Relaxed point defects in Bi2O2S (Pnnm)

Each is one defect in a periodic cell, named by the atoms that it adds and removes. Nearby atoms may have rearranged, and its site needn't be the most stable one. Unless it was free, the lattice is the bulk crystal's, which may come from another functional.

O in place of one Bi atom (Bi31O33S16, charge -3), relaxed in r2SCAN:
80
Lattice="-7.8409 0 7.6979 -7.8409 0 -7.6979 0 -11.9645 0" pbc="T T T"
Bi -9.417 -10.25 -5.826
O -8.001 -3.115 -5.839
Bi -6.195 -1.824 -5.815
O -7.587 -9.121 -5.614
S -5.948 -5.966 -5.233
Bi -8.184 -4.315 -3.881
O -10.042 -3.013 -3.927
O -9.639 -9.055 -3.818
O -5.65 -9 -3.789
Bi -11.44 -7.754 -3.785
Bi -7.598 -7.844 -3.825
Bi -4.191 -4.244 -3.822
O -6.119 -2.987 -3.832
S -7.922 -0.105 -3.797
S -3.941 -0.083 -3.812
S -9.852 -5.984 -1.977
S -5.916 -6.013 -1.983
S -2.032 -5.923 -1.98
O -12.03 -3.007 -2.045
Bi -10.166 -1.753 -2.017
Bi -6.257 -1.725 -1.979
Bi -9.489 -10.301 -1.866
Bi -5.491 -10.27 -1.911
O -7.637 -9.095 -1.865
O -11.57 -8.983 -1.922
O -3.678 -9.002 -1.908
O -8.109 -2.989 -1.94
O -4.166 -2.916 -1.898
Bi -2.277 -1.729 -1.94
Bi -13.514 -10.205 -1.822
Bi -0.338 -4.443 -0.061
Bi -12.133 -4.329 -0.137
O -13.939 -3.003 -0.089
O -10.072 -3.005 -0.062
S -15.625 -11.895 -0.041
O -13.358 -9.087 0.031
O -9.644 -8.984 0.021
O -5.634 -8.96 0.005
O -1.775 -9.042 0.013
Bi -11.537 -7.806 0.025
Bi -7.48 -7.743 0.019
Bi -3.479 -7.719 0.031
Bi -8.202 -4.25 -0.043
Bi -4.254 -4.243 -0.047
O -2.175 -3.059 -0.034
O -6.172 -3.034 -0.044
S -11.772 -0.141 -0.03
S -7.938 -0.009 0.016
S -3.945 -0.012 0.013
O -13.865 -5.684 0.868
S -5.951 -5.946 1.824
O -4.189 -2.951 1.814
Bi -10.206 -1.729 1.825
Bi -13.491 -10.22 1.902
Bi -5.507 -10.236 1.947
O -7.621 -8.984 1.936
O -3.682 -8.981 1.936
S -9.97 -5.878 1.944
S -1.955 -5.934 1.893
O -12.06 -3.067 1.884
O -8.126 -2.984 1.86
Bi -2.319 -1.767 1.897
Bi -6.247 -1.725 1.875
Bi -9.466 -10.23 1.985
O -11.573 -8.971 1.985
S -3.963 -0.12 3.743
O -5.629 -8.942 3.84
Bi -8.214 -4.253 3.79
Bi -4.322 -4.331 3.771
O -10.039 -2.954 3.838
O -6.148 -3.016 3.753
S -7.878 -0.04 3.761
O -9.57 -8.94 3.862
Bi -11.465 -7.719 3.888
Bi -7.509 -7.725 3.953
S -5.821 -5.877 5.53
O -7.567 -9.057 5.676
O -8.069 -3 5.71
Bi -6.208 -1.771 5.709
Bi -9.402 -10.203 5.841

O in place of one Bi atom (Bi31O33S16, charge -2, atomic moments summing to 0.7 μB), loosely relaxed in r2SCAN:
80
Lattice="-7.8409 0 7.6979 -7.8409 0 -7.6979 0 -11.9645 0" pbc="T T T"
Bi -9.419 -10.236 -5.835
O -8.023 -3.088 -5.843
Bi -6.19 -1.833 -5.82
O -7.584 -9.118 -5.595
S -5.937 -6.018 -5.249
Bi -8.188 -4.29 -3.867
O -10.037 -3.014 -3.919
O -9.623 -9.024 -3.821
O -5.658 -9.009 -3.771
Bi -7.61 -7.872 -3.779
Bi -11.458 -7.743 -3.788
Bi -4.122 -4.216 -3.799
O -6.112 -3.003 -3.845
S -7.939 -0.132 -3.813
S -3.953 -0.097 -3.784
S -5.985 -5.977 -1.989
S -9.88 -5.942 -2.024
S -2.09 -5.866 -1.98
O -12.01 -2.999 -2.039
O -8.103 -2.998 -1.965
Bi -10.143 -1.716 -2.023
Bi -6.25 -1.717 -2.009
Bi -2.293 -1.677 -1.962
Bi -9.525 -10.296 -1.86
Bi -5.48 -10.284 -1.904
O -7.665 -9.085 -1.89
O -11.578 -9.001 -1.945
O -3.685 -9.009 -1.898
O -4.155 -2.922 -1.928
Bi -13.531 -10.212 -1.829
Bi -0.397 -4.375 -0.092
Bi -12.023 -4.275 -0.132
O -13.925 -3.052 -0.065
O -10.049 -2.996 -0.068
O -6.173 -3.014 -0.051
S -15.622 -11.879 -0.025
O -13.362 -9.1 0.026
O -9.647 -9.008 0.017
O -5.664 -8.963 0.011
O -1.772 -9.011 0.021
Bi -11.559 -7.803 0.019
Bi -7.5 -7.742 0.033
Bi -8.133 -4.244 -0.045
Bi -4.247 -4.239 -0.029
O -2.181 -3.05 -0.045
S -11.776 -0.157 -0.036
S -7.969 -0.027 0.022
S -3.938 -0.029 -0.001
Bi -3.498 -7.711 0.056
O -13.532 -5.958 0.896
S -5.994 -5.926 1.811
O -4.185 -2.952 1.823
Bi -10.17 -1.712 1.812
Bi -13.507 -10.229 1.897
Bi -5.535 -10.22 1.944
O -7.635 -8.993 1.939
O -3.698 -8.987 1.934
S -10.002 -5.886 1.93
S -2.059 -5.908 1.864
O -12.024 -3.072 1.883
O -8.117 -2.982 1.867
Bi -6.234 -1.709 1.892
Bi -2.315 -1.741 1.918
Bi -9.473 -10.231 1.981
O -11.601 -8.949 1.983
S -3.968 -0.147 3.739
O -5.653 -8.942 3.825
Bi -4.291 -4.322 3.775
Bi -8.176 -4.25 3.784
O -10.046 -2.962 3.838
O -6.15 -3.011 3.769
S -7.899 -0.069 3.767
O -9.595 -8.94 3.869
Bi -11.475 -7.736 3.892
Bi -7.51 -7.712 3.96
S -5.819 -5.913 5.522
O -7.573 -9.049 5.678
O -8.065 -3.019 5.728
Bi -6.19 -1.785 5.738
Bi -9.41 -10.187 5.854

S in place of one Bi atom (Bi31O32S17, charge +1), loosely relaxed in r2SCAN:
80
Lattice="-7.8409 0 7.6979 -7.8409 0 -7.6979 0 -11.9645 0" pbc="T T T"
Bi -9.333 -10.232 -5.854
O -8.151 -3.012 -5.78
Bi -6.259 -1.786 -5.788
O -7.523 -9.118 -5.623
S -4.051 -11.939 -3.912
Bi -7.525 -7.814 -3.887
O -6.177 -3.019 -3.869
O -5.567 -8.964 -3.834
O -9.537 -8.94 -3.821
Bi -11.373 -7.736 -3.837
Bi -8.235 -4.233 -3.822
O -10.104 -2.993 -3.848
S -7.91 -0.068 -3.793
Bi -4.207 -4.197 -3.749
Bi -13.275 -10.284 -2.04
O -7.534 -9 -1.952
S -2.133 -5.845 -1.972
O -4.201 -2.954 -1.956
Bi -9.358 -10.257 -1.925
Bi -5.432 -10.222 -1.912
O -11.487 -8.993 -1.884
O -3.627 -8.954 -1.939
S -9.866 -5.937 -1.89
S -5.959 -5.874 -1.879
O -12.047 -2.979 -1.925
O -8.153 -2.961 -1.936
Bi -10.204 -1.68 -1.912
Bi -6.302 -1.693 -1.946
Bi -2.282 -1.718 -1.88
S -13.858 -6.201 -1.62
O -9.427 -8.954 0.004
O -1.706 -9.022 -0.002
O -5.557 -8.935 0.001
O -13.565 -8.572 0.001
Bi -7.353 -7.684 0.014
Bi -3.412 -7.711 0.01
Bi -11.149 -7.635 -0.001
S -14.511 -7.366 0.004
Bi -4.398 -4.296 -0.024
Bi -0.479 -4.316 -0.013
Bi -12.034 -4.174 -0.008
Bi -8.186 -4.236 -0.024
O -14.015 -3.066 0
O -10.089 -2.962 -0.002
O -6.198 -2.979 0.001
O -2.256 -2.976 -0.001
S -11.806 -0.065 -0.002
S -3.987 -0.061 0.002
S -0.158 -0.096 -0.006
S -7.899 -0.038 -0.001
S -13.856 -6.201 1.623
Bi -9.377 -10.247 1.92
Bi -5.429 -10.23 1.894
O -11.486 -8.991 1.895
O -3.626 -8.96 1.948
S -9.86 -5.936 1.9
S -5.947 -5.884 1.897
O -12.048 -2.976 1.918
O -8.156 -2.971 1.924
O -4.197 -2.953 1.941
Bi -10.189 -1.677 1.925
Bi -2.296 -1.712 1.866
Bi -13.282 -10.275 2.042
O -7.534 -9.007 1.965
S -2.128 -5.848 1.987
Bi -6.305 -1.699 1.965
Bi -4.198 -4.213 3.717
O -5.563 -8.973 3.836
O -9.541 -8.937 3.82
Bi -8.234 -4.252 3.787
O -10.107 -3.001 3.845
S -7.942 -0.119 3.803
S -4.061 -11.95 3.914
Bi -7.518 -7.829 3.901
Bi -11.37 -7.727 3.851
O -6.174 -3.035 3.866
O -7.524 -9.135 5.626
Bi -9.344 -10.23 5.85
O -8.154 -3.022 5.77
Bi -6.266 -1.793 5.787

Bi in place of one O atom (Bi33O31S16, charge +1), loosely relaxed in r2SCAN:
80
Lattice="-7.8409 0 7.6979 -7.8409 0 -7.6979 0 -11.9645 0" pbc="T T T"
O -8.118 -2.949 -5.881
Bi -9.722 -10.206 -5.695
O -7.737 -9.051 -5.736
S -9.792 -6.106 -5.743
Bi -5.763 -10.344 -5.593
S -5.845 -6.144 -5.568
O -5.987 -2.952 -4.086
Bi -7.993 -4.13 -3.97
O -9.948 -2.964 -3.893
S -7.82 -11.834 -3.829
O -9.673 -8.983 -3.8
O -5.765 -8.967 -3.799
Bi -7.701 -7.731 -3.772
Bi -11.585 -7.718 -3.719
Bi -6.073 -1.589 -2.291
O -7.856 -2.91 -2.091
O -4.117 -2.924 -2.088
S -9.725 -6.123 -2.046
Bi -2.245 -1.654 -2.021
Bi -10.15 -1.607 -1.983
Bi -13.538 -10.254 -1.925
Bi -1.929 -10.23 -1.864
O -11.644 -9.026 -1.881
O -3.789 -8.938 -1.86
Bi -9.484 -10.264 -1.835
Bi -5.72 -10.207 -1.759
O -7.711 -8.922 -1.844
S -5.93 -5.917 -1.828
O -11.744 -3.095 -1.844
Bi -10.87 -4.513 -0.051
Bi -4.313 -4.101 -0.05
Bi -7.702 -4.041 -0.112
O -9.585 -2.663 -0.056
O -5.983 -2.735 -0.061
S -7.731 -11.708 0
S -3.88 -11.709 -0.031
O -1.833 -8.958 0.042
Bi -13.79 -4.618 0.019
Bi -1.036 -4.476 -0.031
O -2.433 -2.689 -0.035
S -15.623 -0.072 -0.018
S -11.72 -0.073 0.007
O -13.599 -9.075 0.053
O -9.702 -8.96 0.061
O -5.755 -8.847 0.058
Bi -15.527 -7.877 0.061
Bi -11.654 -7.882 0.072
Bi -7.661 -7.584 0.082
Bi -3.74 -7.636 0.066
Bi -13.927 -1.748 1.507
S -5.937 -5.813 1.788
O -11.67 -3.046 1.772
Bi -9.599 -10.205 1.917
Bi -5.715 -10.17 1.902
Bi -9.976 -1.635 1.905
Bi -2.192 -1.649 1.937
O -11.635 -9.062 1.973
O -7.714 -8.949 1.963
O -3.792 -8.942 1.954
S -9.765 -6.084 2.018
O -7.886 -2.924 1.954
O -4.103 -2.923 1.979
Bi -6.042 -1.612 2.095
Bi -11.899 -4.167 3.699
Bi -7.991 -4.188 3.801
O -9.914 -2.978 3.822
S -3.971 -0.038 3.844
S -11.715 -11.911 3.881
O -9.692 -8.998 3.89
O -5.766 -8.978 3.879
Bi -7.711 -7.752 3.939
Bi -11.601 -7.745 3.872
Bi -4.079 -4.174 3.884
O -6.006 -2.967 3.922
S -7.756 -0.129 3.939
S -5.808 -6.197 5.54
S -9.804 -6.123 5.698
O -7.725 -9.046 5.814
O -8.061 -2.994 5.797
Bi -6.332 -1.622 5.806

Bi in place of one O atom (Bi33O31S16, charge +3), loosely relaxed in r2SCAN:
80
Lattice="-7.8409 0 7.6979 -7.8409 0 -7.6979 0 -11.9645 0" pbc="T T T"
Bi -9.699 -10.216 -5.806
O -7.719 -9.018 -5.797
S -5.903 -6.06 -5.79
O -8.058 -2.956 -5.802
Bi -6.354 -1.578 -5.67
S -7.741 -0.075 -3.998
O -9.686 -8.964 -3.902
O -5.759 -8.96 -3.875
Bi -11.587 -7.749 -3.852
Bi -4.119 -4.166 -3.931
O -6.056 -2.944 -3.904
S -3.955 -11.949 -3.833
Bi -7.705 -7.766 -3.821
Bi -8.037 -4.186 -3.826
O -9.958 -2.99 -3.844
S -9.77 -6.21 -2.218
Bi -13.556 -10.237 -2.011
O -4.132 -2.94 -1.985
Bi -6.125 -1.653 -2.002
Bi -2.296 -1.681 -1.982
Bi -5.677 -10.241 -1.873
O -11.644 -8.994 -1.948
O -7.718 -8.968 -1.946
O -3.782 -8.952 -1.913
O -7.916 -2.982 -1.946
Bi -10.123 -1.666 -1.852
Bi -9.629 -10.243 -1.841
S -5.999 -5.905 -1.835
S -2.107 -5.865 -1.845
O -11.76 -3.103 -1.819
S -7.739 -11.711 -0.058
Bi -10.447 -4.753 -0.068
S -11.561 -11.817 -0.02
S -3.894 -11.785 -0.035
O -13.599 -9.004 -0.014
O -9.715 -8.961 -0.013
O -5.749 -8.912 -0.016
O -1.841 -8.937 -0.014
Bi -15.509 -7.798 -0.01
Bi -11.708 -7.826 -0.012
Bi -7.614 -7.699 -0.015
Bi -3.737 -7.66 -0.012
Bi -0.734 -4.431 0.003
Bi -13.273 -4.31 0.018
Bi -4.156 -4.193 -0.001
O -2.276 -2.915 0.007
O -5.922 -2.781 0.018
O -9.693 -2.647 0.042
S -15.647 -0.024 -0.019
Bi -7.518 -4.214 0.052
Bi -9.64 -10.228 1.816
Bi -5.673 -10.245 1.823
S -5.995 -5.903 1.839
S -2.094 -5.879 1.824
O -11.634 -8.998 1.917
O -7.717 -8.977 1.919
O -3.786 -8.969 1.885
O -11.863 -3.014 1.865
Bi -10.165 -1.653 1.921
Bi -13.565 -10.231 1.969
O -7.883 -2.975 1.991
O -4.116 -2.942 2.001
Bi -2.257 -1.691 2.023
S -9.783 -6.149 2.147
Bi -6.071 -1.664 2.096
S -3.925 -11.938 3.796
O -5.768 -8.973 3.833
Bi -7.703 -7.772 3.797
Bi -11.587 -7.741 3.831
Bi -8.041 -4.187 3.848
O -9.979 -2.995 3.847
O -9.686 -8.964 3.859
Bi -4.107 -4.175 3.945
O -6.025 -2.95 3.953
S -7.724 -0.099 4.009
Bi -9.693 -10.211 5.79
O -7.719 -9.012 5.769
S -5.906 -6.041 5.781
O -8.091 -2.95 5.802
Bi -6.408 -1.571 5.766

Bi in place of one O atom (Bi33O31S16, charge +5), loosely relaxed in r2SCAN:
80
Lattice="-7.8409 0 7.6979 -7.8409 0 -7.6979 0 -11.9645 0" pbc="T T T"
Bi -9.625 -10.224 -5.793
O -7.665 -9.02 -5.777
O -8.053 -2.958 -5.816
Bi -6.399 -1.527 -5.653
Bi -4.161 -4.169 -3.953
S -7.743 -0.053 -3.977
O -9.628 -8.94 -3.858
O -5.696 -8.94 -3.889
Bi -11.562 -7.781 -3.859
O -9.988 -2.982 -3.853
O -6.057 -2.929 -3.924
Bi -7.626 -7.778 -3.813
Bi -8.062 -4.149 -3.844
S -11.7 -0.061 -3.813
Bi -13.475 -10.248 -1.96
O -4.174 -2.973 -1.994
O -7.894 -2.936 -1.965
Bi -2.335 -1.715 -1.98
Bi -6.105 -1.645 -2.022
O -11.567 -9.006 -1.93
O -7.649 -8.953 -1.937
O -3.75 -8.958 -1.932
S -13.734 -6.001 -1.891
S -9.68 -5.947 -1.916
S -2.091 -5.905 -1.913
Bi -10.213 -1.656 -1.936
Bi -9.543 -10.228 -1.842
Bi -5.66 -10.238 -1.841
S -5.903 -6.006 -1.847
O -11.823 -3.1 -1.803
Bi -10.908 -4.647 -0.056
S -15.656 -11.911 -0.023
S -11.542 -11.854 -0.014
S -3.86 -11.769 -0.01
S -7.661 -11.694 0.002
O -13.537 -9.005 -0.009
O -9.64 -8.966 0.002
O -1.801 -8.961 -0.004
O -5.692 -8.93 -0.003
Bi -11.584 -7.859 0.009
Bi -15.464 -7.845 0.003
Bi -3.724 -7.684 -0.001
Bi -7.522 -7.595 0.009
Bi -1 -4.559 -0.018
Bi -13.762 -4.318 0.02
Bi -4.344 -4.235 -0.004
Bi -7.747 -4.101 0.001
O -2.367 -2.954 -0.002
O -9.707 -2.923 0.009
O -5.995 -2.791 0.007
Bi -9.531 -10.236 1.827
Bi -5.657 -10.244 1.818
O -11.891 -3.07 1.788
Bi -13.485 -10.242 1.948
O -11.574 -9.013 1.926
O -7.645 -8.967 1.949
O -3.748 -8.956 1.936
S -13.72 -6.034 1.88
S -5.904 -5.998 1.869
S -9.719 -5.927 1.893
S -2.066 -5.904 1.894
Bi -10.25 -1.654 1.931
O -4.161 -2.956 1.993
O -7.888 -2.928 1.965
Bi -2.307 -1.707 1.985
Bi -6.095 -1.648 2.053
O -9.63 -8.951 3.849
Bi -7.632 -7.789 3.828
Bi -8.067 -4.155 3.809
O -10.014 -2.987 3.831
S -11.769 -0.089 3.782
O -5.693 -8.936 3.889
Bi -11.551 -7.789 3.866
Bi -4.168 -4.168 3.926
O -6.053 -2.935 3.938
S -7.73 -0.056 3.985
Bi -6.463 -1.535 5.708
Bi -9.611 -10.238 5.809
O -7.666 -9.03 5.776
O -8.11 -2.955 5.785

Bi in place of one O atom (Bi33O31S16, charge -1), relaxed in r2SCAN:
80
Lattice="-7.8409 0 7.6979 -7.8409 0 -7.6979 0 -11.9645 0" pbc="T T T"
Bi -6.249 -1.789 -5.986
Bi -9.545 -10.19 -5.776
O -7.634 -9.033 -5.755
O -8.309 -2.899 -5.751
S -5.721 -6.332 -5.588
S -9.603 -6.227 -5.624
O -6.101 -2.97 -3.985
Bi -7.504 -7.698 -3.91
Bi -4.222 -4.172 -3.94
Bi -8.16 -4.139 -3.885
S -11.797 -11.956 -3.782
S -7.811 -11.847 -3.794
O -9.592 -8.996 -3.813
O -5.646 -9.011 -3.823
O -10.051 -2.962 -3.787
Bi -11.508 -7.753 -3.733
O -4.167 -2.93 -2.052
Bi -6.188 -1.588 -2.125
Bi -13.419 -10.371 -1.994
S -13.53 -6.407 -2.043
O -7.95 -2.903 -1.989
Bi -2.313 -1.591 -1.98
Bi -9.376 -10.261 -1.941
O -11.548 -9.103 -1.909
O -7.602 -8.958 -1.86
O -3.704 -8.914 -1.9
S -9.695 -5.967 -1.912
Bi -10.199 -1.623 -1.938
Bi -5.57 -10.2 -1.835
S -5.869 -5.861 -1.845
O -11.86 -3.005 -1.83
Bi -14.078 -4.148 -0.134
S -7.703 -11.866 -0.01
S -3.904 -11.664 0.002
O -13.498 -9.121 0.008
O -9.583 -8.962 0.014
O -1.734 -8.935 0.002
O -5.649 -8.839 0.006
Bi -11.584 -7.92 0.009
Bi -15.301 -7.804 0.006
Bi -7.613 -7.654 0.007
Bi -3.635 -7.673 0.015
Bi -11.168 -4.557 0.021
Bi -1.263 -4.534 0.037
Bi -7.833 -4.1 -0.035
Bi -4.378 -4.101 -0.019
O -9.766 -2.874 -0.006
O -6.062 -2.76 -0.009
O -2.529 -2.542 -0.019
S -11.86 -0.125 -0.005
S -0.107 -0.036 0.007
Bi -5.567 -10.19 1.837
O -11.84 -3.013 1.815
Bi -9.413 -10.232 1.932
O -11.555 -9.099 1.933
O -7.598 -8.959 1.895
O -3.705 -8.92 1.918
S -5.853 -5.846 1.859
Bi -10.13 -1.641 1.931
Bi -2.302 -1.599 1.95
Bi -13.438 -10.422 2.045
S -9.726 -5.949 1.953
O -7.972 -2.9 1.962
O -4.136 -2.941 2.023
Bi -6.206 -1.568 2.1
S -11.774 -11.883 3.798
O -9.575 -8.981 3.82
O -5.638 -9.022 3.832
Bi -11.54 -7.751 3.751
O -10.058 -2.965 3.771
S -7.884 0.001 3.76
Bi -7.505 -7.717 3.929
Bi -4.211 -4.152 3.904
Bi -8.167 -4.136 3.86
O -6.098 -2.951 3.939
S -9.609 -6.187 5.659
O -8.319 -2.852 5.705
Bi -9.576 -10.179 5.777
O -7.635 -9.041 5.767
Bi -6.307 -1.722 5.891

Bi in place of one O atom (Bi33O31S16, charge +2, atomic moments summing to 0.7 μB), loosely relaxed in r2SCAN:
80
Lattice="-7.8409 0 7.6979 -7.8409 0 -7.6979 0 -11.9645 0" pbc="T T T"
O -8.074 -2.967 -5.87
O -7.727 -9.04 -5.771
Bi -6.336 -1.591 -5.844
Bi -9.715 -10.213 -5.74
S -5.895 -6.113 -5.68
S -7.751 -0.115 -4.05
O -5.997 -2.954 -4.024
O -9.679 -8.971 -3.859
Bi -8.008 -4.174 -3.92
O -9.946 -2.99 -3.905
O -5.769 -8.97 -3.841
Bi -7.702 -7.753 -3.772
Bi -11.567 -7.722 -3.779
Bi -6.051 -1.635 -2.16
S -9.765 -6.166 -2.11
O -7.867 -2.949 -2.059
Bi -13.553 -10.231 -1.955
O -4.145 -2.96 -2.041
Bi -2.277 -1.688 -2
Bi -10.075 -1.62 -1.954
O -11.634 -9.005 -1.907
O -3.789 -8.956 -1.869
O -7.706 -8.942 -1.892
S -2.109 -5.963 -1.92
Bi -9.598 -10.236 -1.779
Bi -5.729 -10.23 -1.778
S -5.982 -5.943 -1.849
O -11.667 -3.104 -1.802
S -7.708 -11.668 -0.063
S -11.54 -11.862 -0.036
S -3.895 -11.784 -0.04
O -13.594 -9.02 0.019
O -9.709 -8.952 0.029
O -1.841 -8.95 0.023
O -5.759 -8.885 0.032
Bi -15.515 -7.838 0.038
Bi -11.659 -7.811 0.035
Bi -3.743 -7.655 0.039
Bi -7.61 -7.585 0.041
Bi -13.545 -4.489 -0.02
Bi -10.666 -4.549 -0.009
Bi -0.875 -4.469 -0.032
Bi -4.284 -4.185 -0.031
Bi -7.689 -4.052 -0.041
O -2.373 -2.89 -0.022
O -5.976 -2.756 -0.03
O -9.516 -2.536 -0.03
S -15.644 -0.046 -0.032
O -11.662 -3.093 1.739
S -5.995 -5.894 1.833
Bi -9.623 -10.199 1.888
Bi -5.712 -10.2 1.893
O -11.627 -9.017 1.948
O -3.793 -8.967 1.926
S -2.078 -5.963 1.886
Bi -10.06 -1.614 1.914
Bi -13.56 -10.248 2.029
O -7.714 -8.951 1.959
O -4.141 -2.954 1.989
O -7.88 -2.949 1.995
Bi -2.273 -1.677 1.961
S -9.802 -6.161 2.104
Bi -6.047 -1.636 2.117
Bi -11.9 -4.17 3.687
Bi -8.008 -4.18 3.838
O -9.947 -2.988 3.847
S -11.768 -0.032 3.827
S -3.949 -0.036 3.794
O -9.697 -8.979 3.895
O -5.774 -8.966 3.868
Bi -7.718 -7.757 3.868
Bi -11.603 -7.734 3.876
Bi -4.07 -4.172 3.944
O -6.003 -2.954 3.966
S -7.75 -0.122 3.99
S -5.877 -6.145 5.653
Bi -9.734 -10.229 5.826
O -7.731 -9.036 5.807
O -8.079 -2.97 5.808
Bi -6.357 -1.588 5.807

Bi in place of one O atom (Bi33O31S16, charge +4, atomic moments summing to 0.8 μB), loosely relaxed in r2SCAN:
80
Lattice="-7.8409 0 7.6979 -7.8409 0 -7.6979 0 -11.9645 0" pbc="T T T"
Bi -9.681 -10.218 -5.799
O -7.697 -9.02 -5.789
S -5.897 -6.062 -5.782
O -8.062 -2.952 -5.808
Bi -6.383 -1.55 -5.667
S -7.729 -0.061 -3.986
O -9.664 -8.95 -3.88
O -5.728 -8.945 -3.882
Bi -11.571 -7.757 -3.855
Bi -4.134 -4.178 -3.95
O -9.968 -2.99 -3.854
O -6.048 -2.943 -3.925
Bi -7.677 -7.769 -3.817
Bi -8.044 -4.178 -3.848
S -11.71 -0.016 -3.846
S -9.675 -6.11 -2.073
Bi -13.524 -10.228 -1.993
O -7.908 -2.956 -1.97
O -4.157 -2.964 -1.995
Bi -6.109 -1.654 -2.025
Bi -2.329 -1.697 -1.976
Bi -5.69 -10.227 -1.858
O -11.606 -8.994 -1.936
O -7.684 -8.962 -1.94
O -3.77 -8.949 -1.928
S -2.093 -5.908 -1.89
Bi -10.118 -1.682 -1.91
Bi -9.604 -10.244 -1.839
S -5.936 -5.949 -1.828
O -11.726 -3.145 -1.788
Bi -10.735 -4.677 -0.098
S -15.65 -11.953 -0.015
S -11.519 -11.832 -0.011
S -3.864 -11.774 -0.021
S -7.692 -11.704 -0.03
O -13.57 -8.996 -0.012
O -9.678 -8.959 -0.007
O -5.725 -8.915 -0.012
O -1.829 -8.949 -0.01
Bi -15.496 -7.819 -0.005
Bi -11.639 -7.838 0.002
Bi -3.737 -7.666 -0.015
Bi -7.584 -7.633 -0.013
Bi -0.885 -4.488 -0.011
Bi -13.561 -4.338 0.037
Bi -4.285 -4.224 -0.006
O -2.342 -2.923 0.003
O -9.653 -2.795 0.03
O -5.971 -2.789 0.013
Bi -7.669 -4.122 0.051
Bi -9.595 -10.24 1.812
Bi -5.68 -10.227 1.818
S -5.955 -5.916 1.845
O -11.858 -3.065 1.806
O -11.602 -9.004 1.919
O -7.681 -8.969 1.928
O -3.773 -8.952 1.915
S -2.076 -5.909 1.87
Bi -10.207 -1.662 1.933
Bi -13.532 -10.226 1.955
S -9.711 -6.046 2.025
O -4.139 -2.953 2.002
O -7.867 -2.947 1.999
Bi -2.286 -1.697 1.995
Bi -6.065 -1.653 2.099
Bi -11.567 -7.758 3.847
Bi -7.685 -7.772 3.802
Bi -8.05 -4.18 3.841
O -9.995 -2.997 3.84
S -11.773 -0.05 3.813
O -9.663 -8.958 3.853
O -5.731 -8.943 3.856
Bi -4.136 -4.181 3.931
O -6.018 -2.939 3.967
S -7.71 -0.077 4.009
Bi -9.665 -10.22 5.797
O -7.698 -9.019 5.772
S -5.903 -6.021 5.784
O -8.109 -2.948 5.799
Bi -6.452 -1.548 5.763

Bi in place of one S atom (Bi33O32S15, charge -1), loosely relaxed in r2SCAN:
80
Lattice="-7.8409 0 7.6979 -7.8409 0 -7.6979 0 -11.9645 0" pbc="T T T"
Bi -7.837 0 -7.69
Bi -9.477 -10.175 -5.752
O -7.6 -8.945 -5.753
O -8.076 -3.035 -5.759
Bi -6.211 -1.793 -5.732
O -5.629 -8.949 -3.854
Bi -8.209 -4.275 -3.85
O -10.047 -3.018 -3.852
O -9.545 -8.897 -3.797
Bi -11.42 -7.693 -3.797
Bi -7.467 -7.694 -3.838
Bi -4.254 -4.267 -3.819
O -6.135 -3.068 -3.791
S -7.846 -0.022 -3.819
Bi -13.381 -10.254 -1.915
Bi -9.444 -10.223 -1.921
Bi -5.527 -10.211 -1.948
O -11.498 -8.976 -1.912
O -7.567 -8.988 -1.922
O -3.703 -8.924 -1.937
S -13.71 -5.999 -1.93
S -9.8 -5.964 -1.907
S -5.888 -5.989 -1.91
S -1.98 -5.947 -1.935
O -11.974 -3.039 -1.948
O -8.111 -2.979 -1.924
O -4.175 -2.989 -1.918
Bi -10.143 -1.75 -1.936
Bi -6.243 -1.733 -1.911
Bi -2.299 -1.699 -1.893
S -11.707 -11.899 -0.008
O -9.533 -8.956 -0.006
O -5.618 -8.963 -0.005
O -13.465 -8.938 -0.005
O -1.746 -8.915 -0.001
Bi -15.319 -7.702 0.012
Bi -11.401 -7.716 0.016
Bi -7.46 -7.701 0.004
Bi -3.583 -7.67 0.015
Bi -12.094 -4.288 -0.022
Bi -8.217 -4.262 -0.009
Bi -0.36 -4.261 -0.019
Bi -4.277 -4.248 -0.021
O -13.934 -3.049 -0.006
O -10.059 -2.999 0
O -6.145 -3.008 0
O -2.212 -3.023 -0.003
S -3.966 -0.056 0.001
S -7.84 -0.001 -0.003
Bi -13.376 -10.263 1.887
Bi -9.435 -10.228 1.907
Bi -5.532 -10.213 1.929
O -11.502 -8.973 1.911
O -7.566 -8.985 1.919
O -3.702 -8.925 1.94
S -13.699 -6.017 1.924
S -9.79 -5.976 1.898
S -5.875 -5.999 1.899
S -1.964 -5.964 1.925
O -11.977 -3.037 1.931
O -8.112 -2.974 1.915
O -4.178 -2.986 1.904
Bi -10.15 -1.752 1.945
Bi -6.236 -1.738 1.914
Bi -2.297 -1.71 1.912
S -7.835 -11.947 3.809
O -9.543 -8.893 3.784
O -5.631 -8.945 3.845
Bi -11.423 -7.696 3.815
Bi -7.468 -7.688 3.845
Bi -8.209 -4.272 3.831
Bi -4.26 -4.27 3.79
O -6.133 -3.067 3.788
O -10.048 -3.015 3.847
S -11.764 0 3.843
S -3.917 0 3.845
Bi -9.469 -10.167 5.724
O -8.078 -3.017 5.745
Bi -6.199 -1.789 5.745
O -7.602 -8.929 5.752
